Relaxed structures: Ge0.875Sn0.125/Si0.40625Ge0.59375 on Si0.5Ge0.5(001)

Each layer is strained to the substrate's lattice, and an alloy is one quasirandom cell.

A superlattice of the two layers (Ge72Si19Sn5), relaxed in r2SCAN:
96
Lattice="7.8362 0 0 0 7.8362 0 0 0 34.4965" pbc="T T T"
Ge 7.819 3.942 0.736
Ge 3.937 3.941 0.751
Ge 3.933 7.81 0.796
Ge 7.828 7.807 0.769
Ge 1.949 3.945 2.144
Ge 5.889 3.935 2.22
Ge 1.949 7.806 2.207
Ge 5.895 7.811 2.242
Ge 1.885 1.987 3.538
Ge 5.962 1.96 3.635
Ge 1.973 5.842 3.661
Ge 5.87 5.867 3.718
Ge 0.054 1.983 5.103
Sn 3.875 1.976 5.129
Ge 0.028 5.85 5.111
Ge 3.897 5.84 5.172
Ge 0.106 7.828 6.501
Ge 0.031 3.926 6.6
Ge 3.792 7.754 6.634
Ge 3.905 3.976 6.734
Sn 5.907 0.051 8.046
Ge 5.926 3.899 8.068
Ge 1.907 7.792 8.137
Ge 1.926 3.95 8.15
Ge 1.879 1.953 9.536
Ge 5.979 2.058 9.612
Ge 1.934 5.871 9.665
Sn 5.875 5.811 9.76
Ge 0.032 1.98 11.123
Sn 3.908 1.98 11.122
Ge 0.105 5.863 11.229
Ge 3.793 5.855 11.247
Ge 0.025 0.008 12.596
Ge 0.048 3.914 12.637
Ge 3.894 7.78 12.697
Ge 3.871 3.971 12.753
Ge 5.914 3.951 14.085
Ge 1.929 7.831 14.114
Ge 5.907 7.8 14.059
Ge 1.919 3.926 14.175
Ge 1.875 1.943 15.536
Ge 5.958 1.946 15.46
Ge 1.94 5.895 15.605
Ge 5.898 5.889 15.576
Ge 7.816 1.92 17.02
Sn 3.936 1.951 17.041
Ge 3.927 5.888 17.041
Ge 7.827 5.914 17.049
Ge 7.822 3.915 18.434
Si 0.008 0 18.464
Si 3.93 4.009 18.504
Si 3.909 7.747 18.532
Si 1.946 7.817 19.825
Ge 1.97 3.938 19.854
Ge 5.863 3.921 19.896
Ge 5.89 7.834 19.879
Ge 1.963 1.922 21.23
Si 5.872 1.955 21.261
Ge 1.96 5.916 21.28
Ge 5.874 5.882 21.342
Ge 3.94 1.945 22.657
Ge 7.812 1.95 22.661
Ge 0.019 5.886 22.74
Si 3.898 5.89 22.684
Ge 0.029 3.901 24.126
Ge 3.887 3.939 24.067
Ge 3.918 7.813 24.1
Ge 7.833 0.017 24.158
Si 1.979 0.029 25.504
Si 1.976 3.888 25.507
Ge 5.86 3.945 25.512
Si 5.856 7.812 25.509
Ge 5.84 1.925 26.891
Si 1.998 1.956 26.86
Ge 1.99 5.88 26.86
Si 5.845 5.911 26.891
Ge 0.039 1.925 28.251
Si 3.883 1.952 28.271
Si 3.936 5.886 28.275
Ge 7.815 5.913 28.257
Si 3.888 0.007 29.618
Si 3.92 3.912 29.592
Ge 7.833 3.918 29.649
Si 0.031 0.001 29.672
Ge 5.861 0.034 31.001
Ge 2.005 3.926 31.02
Ge 5.831 3.884 31.036
Si 1.977 7.829 31.004
Ge 1.971 1.927 32.416
Si 5.867 1.946 32.434
Ge 2.01 5.91 32.436
Ge 5.829 5.889 32.424
Ge 3.947 1.94 33.849
Ge 7.81 1.948 33.83
Ge 7.829 5.885 33.797
Si 3.93 5.893 33.867
